Relaxed structures from a DFT study of an adlayer of NO on Al/Ir-terminated IrAl(110)

They can include metastable forms and reference structures, such as a clean host or a free molecule. Learned potentials proposed many of the starting structures, and made any amorphous part.

A slab (Al32Ir32NO), relaxed in rev-vdW-DF2 with the first 32 atoms held:
66
Lattice="10.4141 0 0 -3.4714 9.8185 0 0 0 22.5" pbc="T T F"
Ir 0.868 1.227 6
Al 3.471 1.227 6
Ir 6.075 1.227 6
Al 8.678 1.227 6
Al 0 3.682 6
Ir 2.603 3.682 6
Al 5.207 3.682 6
Ir 7.81 3.682 6
Ir -0.868 6.136 6
Al 1.736 6.136 6
Ir 4.339 6.136 6
Al 6.943 6.136 6
Al -1.736 8.591 6
Ir 0.868 8.591 6
Al 3.471 8.591 6
Ir 6.075 8.591 6
Al 0 0 8.126
Ir 2.603 0 8.126
Al 5.207 0 8.126
Ir 7.81 0 8.126
Ir -0.868 2.455 8.126
Al 1.736 2.455 8.126
Ir 4.339 2.455 8.126
Al 6.943 2.455 8.126
Al -1.736 4.909 8.126
Ir 0.868 4.909 8.126
Al 3.471 4.909 8.126
Ir 6.075 4.909 8.126
Ir -2.603 7.364 8.126
Al 0 7.364 8.126
Ir 2.603 7.364 8.126
Al 5.207 7.364 8.126
Ir 6.074 1.224 10.198
Ir 2.604 3.686 10.198
Ir -0.865 6.138 10.198
Ir 4.342 6.134 10.197
Ir 0.864 8.594 10.197
Ir 6.072 8.59 10.198
Al 3.464 1.225 10.269
Al 8.664 1.206 10.282
Ir 0.801 1.274 10.255
Ir 7.877 3.635 10.255
Al 0.015 3.703 10.282
Al 5.214 3.685 10.269
Al 1.742 6.146 10.263
Al 6.942 6.129 10.269
Al -1.736 8.599 10.269
Al 3.465 8.582 10.263
Ir 2.589 0.01 12.272
Ir 4.339 2.455 12.274
Ir 0.888 4.939 12.275
Ir 6.089 4.899 12.273
Ir -2.604 7.364 12.274
Ir 2.603 7.364 12.28
Ir 4.317 9.789 12.275
Al 6.864 2.43 12.447
Al 1.813 2.479 12.449
Al -1.739 4.991 12.448
Al 6.945 9.737 12.449
Al 3.499 4.923 12.546
Al 5.203 7.333 12.546
Al 0.003 7.395 12.545
Al 1.707 9.806 12.546
Ir 9.544 2.456 12.588
N -0.869 2.454 14.373
O 9.546 2.451 15.538

A slab (Al32Ir32NO), relaxed in rev-vdW-DF2 with the first 32 atoms held:
66
Lattice="10.4141 0 0 -3.4714 9.8185 0 0 0 22.5" pbc="T T F"
Ir 0.868 1.227 6
Al 3.471 1.227 6
Ir 6.075 1.227 6
Al 8.678 1.227 6
Al 0 3.682 6
Ir 2.603 3.682 6
Al 5.207 3.682 6
Ir 7.81 3.682 6
Ir -0.868 6.136 6
Al 1.736 6.136 6
Ir 4.339 6.136 6
Al 6.943 6.136 6
Al -1.736 8.591 6
Ir 0.868 8.591 6
Al 3.471 8.591 6
Ir 6.075 8.591 6
Al 0 0 8.126
Ir 2.603 0 8.126
Al 5.207 0 8.126
Ir 7.81 0 8.126
Ir -0.868 2.455 8.126
Al 1.736 2.455 8.126
Ir 4.339 2.455 8.126
Al 6.943 2.455 8.126
Al -1.736 4.909 8.126
Ir 0.868 4.909 8.126
Al 3.471 4.909 8.126
Ir 6.075 4.909 8.126
Ir -2.603 7.364 8.126
Al 0 7.364 8.126
Ir 2.603 7.364 8.126
Al 5.207 7.364 8.126
Ir 0.888 1.207 10.217
Ir 6.074 1.241 10.194
Al 8.689 1.238 10.245
Al -0.012 3.663 10.247
Ir 2.595 3.687 10.189
Al 5.206 3.712 10.245
Ir 7.804 3.688 10.198
Ir -0.88 6.143 10.202
Al 6.919 6.134 10.245
Ir 4.293 6.172 10.216
Ir 0.878 8.591 10.23
Ir 6.068 8.596 10.2
Al 3.477 1.23 10.276
Al 1.718 6.137 10.288
Al -1.731 8.59 10.323
Al 3.472 8.609 10.294
Ir 4.341 2.541 12.238
Ir 0.829 4.833 12.246
Ir 2.587 0.095 12.311
Ir 7.853 0.077 12.269
Ir 9.537 2.444 12.27
Ir 6.041 4.941 12.267
Ir 7.704 7.317 12.278
Ir 2.528 7.392 12.348
Al 0.028 0 12.53
Al 5.351 0.213 12.527
Al 1.721 2.457 12.537
Al 3.44 4.945 12.484
Al 5.124 7.385 12.501
Al 6.95 2.527 12.554
Al 8.617 4.845 12.559
Al -0.267 7.128 12.578
N 1.091 7.917 13.6
O 0.74 9.328 13.778

A slab (Al32Ir32NO), relaxed in rev-vdW-DF2 with the first 32 atoms held:
66
Lattice="10.4141 0 0 -3.4714 9.8185 0 0 0 22.5" pbc="T T F"
Ir 0.868 1.227 6
Al 3.471 1.227 6
Ir 6.075 1.227 6
Al 8.678 1.227 6
Al 0 3.682 6
Ir 2.603 3.682 6
Al 5.207 3.682 6
Ir 7.81 3.682 6
Ir -0.868 6.136 6
Al 1.736 6.136 6
Ir 4.339 6.136 6
Al 6.943 6.136 6
Al -1.736 8.591 6
Ir 0.868 8.591 6
Al 3.471 8.591 6
Ir 6.075 8.591 6
Al 0 0 8.126
Ir 2.603 0 8.126
Al 5.207 0 8.126
Ir 7.81 0 8.126
Ir -0.868 2.455 8.126
Al 1.736 2.455 8.126
Ir 4.339 2.455 8.126
Al 6.943 2.455 8.126
Al -1.736 4.909 8.126
Ir 0.868 4.909 8.126
Al 3.471 4.909 8.126
Ir 6.075 4.909 8.126
Ir -2.603 7.364 8.126
Al 0 7.364 8.126
Ir 2.603 7.364 8.126
Al 5.207 7.364 8.126
Ir 0.895 1.227 10.244
Ir 6.068 1.249 10.203
Al 8.679 1.223 10.233
Ir 2.613 3.656 10.244
Ir 7.798 3.691 10.193
Ir -0.88 6.145 10.193
Al 1.74 6.137 10.233
Ir 4.343 6.13 10.199
Ir 0.845 8.59 10.203
Ir 6.082 8.59 10.199
Al 3.479 1.222 10.259
Al -0.012 3.691 10.286
Al 5.205 3.691 10.282
Al 6.941 6.138 10.267
Al -1.745 8.591 10.283
Al 3.478 8.586 10.274
Ir 7.862 0.015 12.264
Ir 9.459 2.422 12.253
Ir 6.078 4.912 12.285
Ir 0.869 5.003 12.253
Ir 2.606 7.31 12.264
Ir 7.808 7.359 12.286
Ir 2.718 0.031 12.375
Ir 4.348 2.336 12.375
Al 1.877 9.719 12.431
Al -1.725 4.902 12.508
Al 3.486 4.871 12.507
Al 5.198 7.37 12.528
Al -3.43 9.817 12.507
Al 6.916 2.455 12.555
Al -0.01 7.389 12.555
Al 1.466 2.645 12.687
N 3.097 1.492 13.73
O 2.141 2.167 14.364

A slab (Al32Ir32N4O4), relaxed in rev-vdW-DF2 with the first 32 atoms held:
72
Lattice="10.4141 0 0 -3.4714 9.8185 0 0 0 22.5" pbc="T T F"
Ir 0.868 1.227 6
Al 3.471 1.227 6
Ir 6.075 1.227 6
Al 8.678 1.227 6
Al 0 3.682 6
Ir 2.603 3.682 6
Al 5.207 3.682 6
Ir 7.81 3.682 6
Ir -0.868 6.136 6
Al 1.736 6.136 6
Ir 4.339 6.136 6
Al 6.943 6.136 6
Al -1.736 8.591 6
Ir 0.868 8.591 6
Al 3.471 8.591 6
Ir 6.075 8.591 6
Al 0 0 8.126
Ir 2.603 0 8.126
Al 5.207 0 8.126
Ir 7.81 0 8.126
Ir -0.868 2.455 8.126
Al 1.736 2.455 8.126
Ir 4.339 2.455 8.126
Al 6.943 2.455 8.126
Al -1.736 4.909 8.126
Ir 0.868 4.909 8.126
Al 3.471 4.909 8.126
Ir 6.075 4.909 8.126
Ir -2.603 7.364 8.126
Al 0 7.364 8.126
Ir 2.603 7.364 8.126
Al 5.207 7.364 8.126
Ir 0.887 1.2 10.196
Al 8.681 1.212 10.223
Al -0.002 3.66 10.242
Al 5.209 3.699 10.248
Ir 7.807 3.671 10.185
Al 6.941 6.121 10.243
Al 1.738 6.15 10.239
Ir 4.335 6.161 10.2
Ir 0.862 8.601 10.245
Al 3.463 1.222 10.261
Ir 6.011 1.272 10.271
Ir 2.605 3.689 10.293
Ir -0.872 6.121 10.294
Ir 6.152 8.536 10.266
Al -1.72 8.597 10.268
Al 3.479 8.607 10.277
Ir 9.543 2.435 12.244
Ir 6.099 4.907 12.247
Ir 2.62 0.033 12.329
Ir 7.893 0.025 12.264
Al -0.01 7.348 12.34
Ir 2.631 7.276 12.288
Al 1.635 2.358 12.372
Al 8.616 4.771 12.392
Al 3.585 5.009 12.412
Al 0.026 0.061 12.47
Al 5.443 0.059 12.497
Al 7.02 2.471 12.491
Ir 0.901 4.861 12.535
Al 5.149 7.369 12.47
Ir 4.264 2.538 12.559
Ir -2.584 7.316 12.591
N 0.599 9.347 13.672
O 0.928 7.897 13.799
N 4.242 2.44 14.346
N 0.899 4.93 14.329
N -2.489 7.419 14.373
O 4.211 2.407 15.508
O 0.899 4.925 15.493
O -2.408 7.502 15.532

A slab (Al32Ir32N4O4), relaxed in rev-vdW-DF2 with the first 32 atoms held:
72
Lattice="10.4141 0 0 -3.4714 9.8185 0 0 0 22.5" pbc="T T F"
Ir 0.868 1.227 6
Al 3.471 1.227 6
Ir 6.075 1.227 6
Al 8.678 1.227 6
Al 0 3.682 6
Ir 2.603 3.682 6
Al 5.207 3.682 6
Ir 7.81 3.682 6
Ir -0.868 6.136 6
Al 1.736 6.136 6
Ir 4.339 6.136 6
Al 6.943 6.136 6
Al -1.736 8.591 6
Ir 0.868 8.591 6
Al 3.471 8.591 6
Ir 6.075 8.591 6
Al 0 0 8.126
Ir 2.603 0 8.126
Al 5.207 0 8.126
Ir 7.81 0 8.126
Ir -0.868 2.455 8.126
Al 1.736 2.455 8.126
Ir 4.339 2.455 8.126
Al 6.943 2.455 8.126
Al -1.736 4.909 8.126
Ir 0.868 4.909 8.126
Al 3.471 4.909 8.126
Ir 6.075 4.909 8.126
Ir -2.603 7.364 8.126
Al 0 7.364 8.126
Ir 2.603 7.364 8.126
Al 5.207 7.364 8.126
Ir 0.89 1.209 10.204
Al 8.685 1.237 10.212
Ir 2.665 3.634 10.227
Al -0.013 3.663 10.205
Ir 7.786 3.696 10.204
Al 1.728 6.125 10.24
Ir -0.933 6.179 10.227
Al 3.464 1.203 10.264
Ir 6.013 1.269 10.255
Al 5.225 3.708 10.266
Al 6.922 6.122 10.264
Ir 4.328 6.152 10.268
Ir 6.135 8.546 10.255
Al -1.717 8.616 10.266
Ir 0.886 8.586 10.268
Al 3.479 8.602 10.302
Ir -0.867 2.455 12.244
Ir 0.815 4.834 12.188
Ir 2.612 0.04 12.336
Ir 7.887 0.108 12.258
Ir 6.11 4.931 12.336
Ir 2.546 7.283 12.322
Al 3.331 4.822 12.409
Al -0.035 7.202 12.409
Al 5.441 0.047 12.483
Al 0.034 0.101 12.459
Al 1.631 2.436 12.457
Ir 4.297 2.497 12.521
Al 7.026 2.52 12.459
Al 8.696 4.804 12.456
Ir -2.55 7.338 12.521
Al 5.173 7.6 12.483
N 5.145 6.121 13.65
N 0.585 9.346 13.65
O 3.671 5.953 13.792
O 0.917 7.9 13.792
N 4.328 2.493 14.317
N -2.565 7.365 14.317
O 4.322 2.536 15.477
O -2.524 7.372 15.477

A slab (Al32Ir32N4O4), relaxed in rev-vdW-DF2 with the first 32 atoms held:
72
Lattice="10.4141 0 0 -3.4714 9.8185 0 0 0 22.5" pbc="T T F"
Ir 0.868 1.227 6
Al 3.471 1.227 6
Ir 6.075 1.227 6
Al 8.678 1.227 6
Al 0 3.682 6
Ir 2.603 3.682 6
Al 5.207 3.682 6
Ir 7.81 3.682 6
Ir -0.868 6.136 6
Al 1.736 6.136 6
Ir 4.339 6.136 6
Al 6.943 6.136 6
Al -1.736 8.591 6
Ir 0.868 8.591 6
Al 3.471 8.591 6
Ir 6.075 8.591 6
Al 0 0 8.126
Ir 2.603 0 8.126
Al 5.207 0 8.126
Ir 7.81 0 8.126
Ir -0.868 2.455 8.126
Al 1.736 2.455 8.126
Ir 4.339 2.455 8.126
Al 6.943 2.455 8.126
Al -1.736 4.909 8.126
Ir 0.868 4.909 8.126
Al 3.471 4.909 8.126
Ir 6.075 4.909 8.126
Ir -2.603 7.364 8.126
Al 0 7.364 8.126
Ir 2.603 7.364 8.126
Al 5.207 7.364 8.126
Ir 0.85 1.202 10.213
Al 3.454 1.209 10.249
Ir 6.015 1.279 10.244
Al -0.011 3.66 10.249
Ir 7.801 3.692 10.249
Ir -0.799 6.097 10.244
Al 6.942 6.149 10.249
Ir 4.352 6.155 10.207
Ir 0.881 8.586 10.249
Al 3.483 8.595 10.248
Ir 6.073 8.589 10.189
Al 8.671 1.221 10.259
Ir 2.601 3.678 10.266
Al 5.213 3.713 10.264
Al 1.763 6.153 10.264
Al -1.74 8.582 10.26
Ir 2.562 0.053 12.277
Ir -0.804 2.433 12.277
Ir 6.076 4.918 12.321
Ir 2.612 7.369 12.321
Ir 7.778 7.38 12.259
Ir 4.365 9.794 12.259
Al 5.329 0.034 12.443
Al 1.651 2.335 12.419
Al -1.744 5.036 12.443
Al 3.564 5.04 12.361
Al 6.963 2.26 12.48
Ir 4.225 2.525 12.493
Ir 0.972 4.825 12.492
Al -0.19 7.318 12.481
Al 5.211 7.37 12.521
Al 6.928 9.797 12.572
N 7.022 3.71 13.669
N 1.157 7.857 13.669
O 8.517 3.812 13.777
O 0.755 9.301 13.777
N 4.311 2.502 14.289
N 0.922 4.898 14.289
O 4.337 2.502 15.448
O 0.913 4.923 15.448

A slab (Al32Ir32N4O4), relaxed in rev-vdW-DF2 with the first 32 atoms held:
72
Lattice="10.4141 0 0 -3.4714 9.8185 0 0 0 22.5" pbc="T T F"
Ir 0.868 1.227 6
Al 3.471 1.227 6
Ir 6.075 1.227 6
Al 8.678 1.227 6
Al 0 3.682 6
Ir 2.603 3.682 6
Al 5.207 3.682 6
Ir 7.81 3.682 6
Ir -0.868 6.136 6
Al 1.736 6.136 6
Ir 4.339 6.136 6
Al 6.943 6.136 6
Al -1.736 8.591 6
Ir 0.868 8.591 6
Al 3.471 8.591 6
Ir 6.075 8.591 6
Al 0 0 8.126
Ir 2.603 0 8.126
Al 5.207 0 8.126
Ir 7.81 0 8.126
Ir -0.868 2.455 8.126
Al 1.736 2.455 8.126
Ir 4.339 2.455 8.126
Al 6.943 2.455 8.126
Al -1.736 4.909 8.126
Ir 0.868 4.909 8.126
Al 3.471 4.909 8.126
Ir 6.075 4.909 8.126
Ir -2.603 7.364 8.126
Al 0 7.364 8.126
Ir 2.603 7.364 8.126
Al 5.207 7.364 8.126
Ir 0.876 1.203 10.203
Al 3.466 1.224 10.245
Al 8.672 1.218 10.225
Al -0.011 3.662 10.248
Al 5.199 3.709 10.246
Ir 7.796 3.682 10.186
Al 6.931 6.129 10.242
Ir 4.322 6.17 10.2
Ir 0.877 8.59 10.242
Ir 6.007 1.284 10.263
Ir 2.593 3.689 10.295
Ir -0.876 6.121 10.294
Al 1.74 6.152 10.256
Ir 6.146 8.545 10.269
Al -1.717 8.602 10.275
Al 3.485 8.613 10.269
Ir 9.515 2.442 12.249
Ir 6.077 4.927 12.246
Ir 2.585 0.106 12.289
Ir 7.855 0.052 12.264
Al -0.1 7.352 12.34
Ir 2.575 7.36 12.327
Al 1.608 2.374 12.41
Al 8.595 4.782 12.392
Al 3.556 5.035 12.379
Al 5.108 7.388 12.45
Al -0.008 0.075 12.496
Al 5.369 0.069 12.464
Ir 4.269 2.537 12.55
Al 6.994 2.487 12.495
Ir 0.901 4.855 12.543
Ir 7.783 7.355 12.599
N 1.099 7.883 13.679
O 0.748 9.344 13.773
N 4.259 2.469 14.339
N 0.916 4.95 14.336
N -2.559 7.442 14.384
O 4.252 2.474 15.503
O 0.952 4.942 15.499
O -2.516 7.537 15.544

A slab (Al32Ir32N6O6), relaxed in rev-vdW-DF2 with the first 32 atoms held:
76
Lattice="10.4141 0 0 -3.4714 9.8185 0 0 0 22.5" pbc="T T F"
Ir 0.868 1.227 6
Al 3.471 1.227 6
Ir 6.075 1.227 6
Al 8.678 1.227 6
Al 0 3.682 6
Ir 2.603 3.682 6
Al 5.207 3.682 6
Ir 7.81 3.682 6
Ir -0.868 6.136 6
Al 1.736 6.136 6
Ir 4.339 6.136 6
Al 6.943 6.136 6
Al -1.736 8.591 6
Ir 0.868 8.591 6
Al 3.471 8.591 6
Ir 6.075 8.591 6
Al 0 0 8.126
Ir 2.603 0 8.126
Al 5.207 0 8.126
Ir 7.81 0 8.126
Ir -0.868 2.455 8.126
Al 1.736 2.455 8.126
Ir 4.339 2.455 8.126
Al 6.943 2.455 8.126
Al -1.736 4.909 8.126
Ir 0.868 4.909 8.126
Al 3.471 4.909 8.126
Ir 6.075 4.909 8.126
Ir -2.603 7.364 8.126
Al 0 7.364 8.126
Ir 2.603 7.364 8.126
Al 5.207 7.364 8.126
Ir 0.862 1.217 10.197
Al 3.457 1.222 10.239
Al -0.007 3.682 10.22
Al 5.208 3.697 10.239
Ir 7.803 3.685 10.235
Al 1.734 6.143 10.221
Ir 4.347 6.146 10.196
Ir 0.862 8.597 10.234
Ir 6.071 1.23 10.3
Al 8.687 1.231 10.251
Ir 2.602 3.683 10.282
Ir -0.882 6.147 10.299
Al 6.925 6.133 10.254
Al -1.739 8.609 10.254
Al 3.47 8.581 10.25
Ir 6.076 8.591 10.323
Ir 2.615 0.038 12.303
Ir -0.78 2.458 12.256
Ir 6.042 4.885 12.303
Ir 2.63 7.28 12.256
Al 0.102 0.109 12.402
Al 1.677 2.366 12.413
Al 6.987 2.374 12.36
Al 8.658 4.925 12.356
Al 3.535 4.994 12.413
Al 5.139 7.231 12.402
Al -0.021 7.377 12.357
Al 1.826 9.804 12.36
Ir 4.221 2.538 12.511
Ir 0.926 4.868 12.501
Ir 7.793 7.376 12.591
Ir 4.394 9.78 12.609
N 6.997 3.673 13.714
N 0.604 9.361 13.714
O 8.49 3.851 13.809
O 0.935 7.894 13.809
N 4.338 2.456 14.305
N 0.831 4.936 14.298
N -2.589 7.35 14.385
N 4.365 9.801 14.407
O 4.328 2.463 15.465
O 0.77 4.982 15.457
O -2.549 7.318 15.547
O 7.755 0.042 15.566

A slab (Al32Ir32N6O6), relaxed in rev-vdW-DF2 with the first 32 atoms held:
76
Lattice="10.4141 0 0 -3.4714 9.8185 0 0 0 22.5" pbc="T T F"
Ir 0.868 1.227 6
Al 3.471 1.227 6
Ir 6.075 1.227 6
Al 8.678 1.227 6
Al 0 3.682 6
Ir 2.603 3.682 6
Al 5.207 3.682 6
Ir 7.81 3.682 6
Ir -0.868 6.136 6
Al 1.736 6.136 6
Ir 4.339 6.136 6
Al 6.943 6.136 6
Al -1.736 8.591 6
Ir 0.868 8.591 6
Al 3.471 8.591 6
Ir 6.075 8.591 6
Al 0 0 8.126
Ir 2.603 0 8.126
Al 5.207 0 8.126
Ir 7.81 0 8.126
Ir -0.868 2.455 8.126
Al 1.736 2.455 8.126
Ir 4.339 2.455 8.126
Al 6.943 2.455 8.126
Al -1.736 4.909 8.126
Ir 0.868 4.909 8.126
Al 3.471 4.909 8.126
Ir 6.075 4.909 8.126
Ir -2.603 7.364 8.126
Al 0 7.364 8.126
Ir 2.603 7.364 8.126
Al 5.207 7.364 8.126
Al 3.467 1.203 10.241
Al 8.687 1.242 10.247
Ir 7.814 3.686 10.193
Ir -0.8 6.08 10.226
Al 1.752 6.138 10.243
Al 6.951 6.147 10.216
Ir 4.338 6.156 10.25
Al -1.737 8.578 10.245
Ir 0.881 8.575 10.232
Ir 0.871 1.209 10.269
Ir 6.082 1.235 10.27
Al -0.012 3.65 10.251
Ir 2.612 3.659 10.271
Al 5.227 3.71 10.255
Al 3.466 8.577 10.258
Ir 6.026 8.646 10.255
Ir -2.58 7.319 12.221
Ir 9.484 2.441 12.316
Ir 6.176 4.945 12.276
Ir 2.635 7.26 12.3
Ir -0.764 9.77 12.295
Al 1.863 9.778 12.336
Al 1.75 2.392 12.402
Al 6.997 2.599 12.373
Al 3.518 4.802 12.35
Ir 7.81 0.042 12.525
Ir 4.389 2.449 12.491
Ir 0.838 4.838 12.453
Al 8.649 4.874 12.467
Al -0.122 7.272 12.466
Al 5.298 7.437 12.452
Al -3.333 9.661 12.591
N 0.005 1.386 13.741
N 3.582 6.053 13.73
N 0.649 9.264 13.664
O 5.074 6.219 13.792
O 0.985 7.817 13.805
O 1.341 1.752 14.052
N 4.319 2.382 14.295
N 0.938 4.85 14.267
N 4.309 9.802 14.326
O 0.835 4.677 15.407
O 4.295 2.451 15.451
O 4.299 9.734 15.483

A slab (Al32Ir32N6O6), relaxed in rev-vdW-DF2 with the first 32 atoms held:
76
Lattice="10.4141 0 0 -3.4714 9.8185 0 0 0 22.5" pbc="T T F"
Ir 0.868 1.227 6
Al 3.471 1.227 6
Ir 6.075 1.227 6
Al 8.678 1.227 6
Al 0 3.682 6
Ir 2.603 3.682 6
Al 5.207 3.682 6
Ir 7.81 3.682 6
Ir -0.868 6.136 6
Al 1.736 6.136 6
Ir 4.339 6.136 6
Al 6.943 6.136 6
Al -1.736 8.591 6
Ir 0.868 8.591 6
Al 3.471 8.591 6
Ir 6.075 8.591 6
Al 0 0 8.126
Ir 2.603 0 8.126
Al 5.207 0 8.126
Ir 7.81 0 8.126
Ir -0.868 2.455 8.126
Al 1.736 2.455 8.126
Ir 4.339 2.455 8.126
Al 6.943 2.455 8.126
Al -1.736 4.909 8.126
Ir 0.868 4.909 8.126
Al 3.471 4.909 8.126
Ir 6.075 4.909 8.126
Ir -2.603 7.364 8.126
Al 0 7.364 8.126
Ir 2.603 7.364 8.126
Al 5.207 7.364 8.126
Ir 0.86 1.216 10.199
Al 3.471 1.222 10.219
Al -0.006 3.68 10.219
Al 5.209 3.695 10.241
Ir 7.799 3.691 10.235
Al 1.748 6.143 10.241
Ir 4.344 6.143 10.195
Ir 0.881 8.584 10.235
Ir 6.082 1.225 10.3
Al 8.688 1.236 10.252
Ir 2.6 3.678 10.281
Ir -0.873 6.142 10.3
Al 6.924 6.137 10.253
Al -1.731 8.603 10.252
Al 3.478 8.574 10.254
Ir 6.079 8.597 10.323
Ir 2.589 0.083 12.258
Ir -0.786 2.468 12.258
Ir 6.037 4.894 12.307
Al 8.653 4.935 12.345
Ir 2.602 7.324 12.307
Al 1.769 9.803 12.346
Al 0.085 0.12 12.425
Al 1.676 2.371 12.44
Al 6.978 2.382 12.368
Al 3.534 4.999 12.388
Al 5.12 7.241 12.381
Al -0.08 7.373 12.367
Ir 4.245 2.517 12.505
Ir 0.958 4.842 12.505
Ir 7.777 7.398 12.598
Ir 4.383 9.799 12.598
N 7.006 3.691 13.714
N 1.143 7.836 13.714
O 8.501 3.871 13.803
O 0.814 9.306 13.803
N 4.353 2.456 14.302
N 0.864 4.925 14.301
N 7.767 7.321 14.393
N 4.317 9.762 14.393
O 4.378 2.475 15.462
O 0.873 4.958 15.461
O 7.788 7.236 15.553
O 4.234 9.75 15.554

A slab (Al32Ir32N6O6), relaxed in rev-vdW-DF2 with the first 32 atoms held:
76
Lattice="10.4141 0 0 -3.4714 9.8185 0 0 0 22.5" pbc="T T F"
Ir 0.868 1.227 6
Al 3.471 1.227 6
Ir 6.075 1.227 6
Al 8.678 1.227 6
Al 0 3.682 6
Ir 2.603 3.682 6
Al 5.207 3.682 6
Ir 7.81 3.682 6
Ir -0.868 6.136 6
Al 1.736 6.136 6
Ir 4.339 6.136 6
Al 6.943 6.136 6
Al -1.736 8.591 6
Ir 0.868 8.591 6
Al 3.471 8.591 6
Ir 6.075 8.591 6
Al 0 0 8.126
Ir 2.603 0 8.126
Al 5.207 0 8.126
Ir 7.81 0 8.126
Ir -0.868 2.455 8.126
Al 1.736 2.455 8.126
Ir 4.339 2.455 8.126
Al 6.943 2.455 8.126
Al -1.736 4.909 8.126
Ir 0.868 4.909 8.126
Al 3.471 4.909 8.126
Ir 6.075 4.909 8.126
Ir -2.603 7.364 8.126
Al 0 7.364 8.126
Ir 2.603 7.364 8.126
Al 5.207 7.364 8.126
Ir 0.86 1.206 10.201
Al 3.454 1.206 10.247
Al 8.679 1.232 10.224
Al -0.018 3.666 10.216
Al 1.752 6.144 10.214
Ir 6.152 8.539 10.247
Al -1.717 8.609 10.244
Ir 6.003 1.27 10.258
Ir 2.6 3.672 10.258
Al 5.219 3.71 10.277
Ir 7.776 3.687 10.259
Ir -0.869 6.139 10.258
Al 6.922 6.113 10.271
Ir 4.352 6.154 10.271
Ir 0.896 8.591 10.25
Al 3.488 8.602 10.265
Ir 7.884 0.035 12.235
Ir 2.599 0.018 12.309
Ir -0.781 2.454 12.253
Al -1.722 4.902 12.33
Al 3.48 4.87 12.339
Ir 2.559 7.289 12.294
Al -0.021 7.363 12.331
Al 1.661 2.345 12.392
Ir 0.891 4.869 12.438
Ir 6.085 4.924 12.419
Al 5.428 0.02 12.5
Al 0.022 0.08 12.48
Al 6.968 2.301 12.466
Ir 4.213 2.49 12.501
Ir -2.524 7.349 12.526
Al 5.224 7.567 12.464
N 7.048 3.686 13.73
N 5.113 6.17 13.713
N 0.573 9.357 13.679
O 8.504 3.846 13.806
O 3.649 5.987 13.775
O 0.929 7.889 13.78
N 0.868 4.928 14.244
N 4.336 2.508 14.299
N -2.556 7.269 14.325
O 0.819 4.911 15.403
O 4.393 2.532 15.455
O -2.515 7.237 15.483

A slab (Al32Ir32N8O8), relaxed in rev-vdW-DF2 with the first 32 atoms held:
80
Lattice="10.4141 0 0 -3.4714 9.8185 0 0 0 22.5" pbc="T T F"
Ir 0.868 1.227 6
Al 3.471 1.227 6
Ir 6.075 1.227 6
Al 8.678 1.227 6
Al 0 3.682 6
Ir 2.603 3.682 6
Al 5.207 3.682 6
Ir 7.81 3.682 6
Ir -0.868 6.136 6
Al 1.736 6.136 6
Ir 4.339 6.136 6
Al 6.943 6.136 6
Al -1.736 8.591 6
Ir 0.868 8.591 6
Al 3.471 8.591 6
Ir 6.075 8.591 6
Al 0 0 8.126
Ir 2.603 0 8.126
Al 5.207 0 8.126
Ir 7.81 0 8.126
Ir -0.868 2.455 8.126
Al 1.736 2.455 8.126
Ir 4.339 2.455 8.126
Al 6.943 2.455 8.126
Al -1.736 4.909 8.126
Ir 0.868 4.909 8.126
Al 3.471 4.909 8.126
Ir 6.075 4.909 8.126
Ir -2.603 7.364 8.126
Al 0 7.364 8.126
Ir 2.603 7.364 8.126
Al 5.207 7.364 8.126
Ir 0.859 1.235 10.246
Ir 6.095 1.21 10.248
Al 8.682 1.227 10.213
Ir 2.591 3.691 10.248
Al 1.743 6.149 10.226
Ir 4.341 6.136 10.245
Al 6.934 6.125 10.227
Ir 0.869 8.589 10.237
Al 3.458 8.572 10.243
Al 3.458 1.207 10.257
Al -0.011 3.668 10.26
Al 5.214 3.695 10.258
Ir 7.815 3.676 10.251
Ir -0.871 6.141 10.265
Al -1.716 8.619 10.251
Ir 6.078 8.588 10.267
Ir 2.638 0.05 12.34
Ir 9.478 2.35 12.286
Ir 6.171 4.947 12.3
Ir 2.598 7.275 12.284
Al 1.725 2.535 12.368
Ir 4.385 2.472 12.388
Al 6.865 2.472 12.382
Al 3.554 4.804 12.395
Al -1.634 4.899 12.38
Al -0.037 7.422 12.354
Al 5.171 7.375 12.361
Al -3.395 9.772 12.361
Al 1.82 9.795 12.36
Ir 0.844 4.89 12.461
Ir -2.598 7.38 12.467
Ir 4.356 9.784 12.474
N 7.601 4.424 13.75
N 3.543 6.105 13.742
O 0.169 1.081 13.787
N 1.664 1.282 13.758
O 7.927 2.942 13.78
O 5.035 6.306 13.819
O 0.937 7.883 13.814
N 0.653 9.352 13.76
N 4.255 2.284 14.294
N 0.886 4.936 14.288
N -2.587 7.382 14.284
N 4.322 9.734 14.287
O 4.581 2.783 15.297
O 0.718 4.733 15.415
O -2.491 7.55 15.424
O 4.203 9.57 15.425
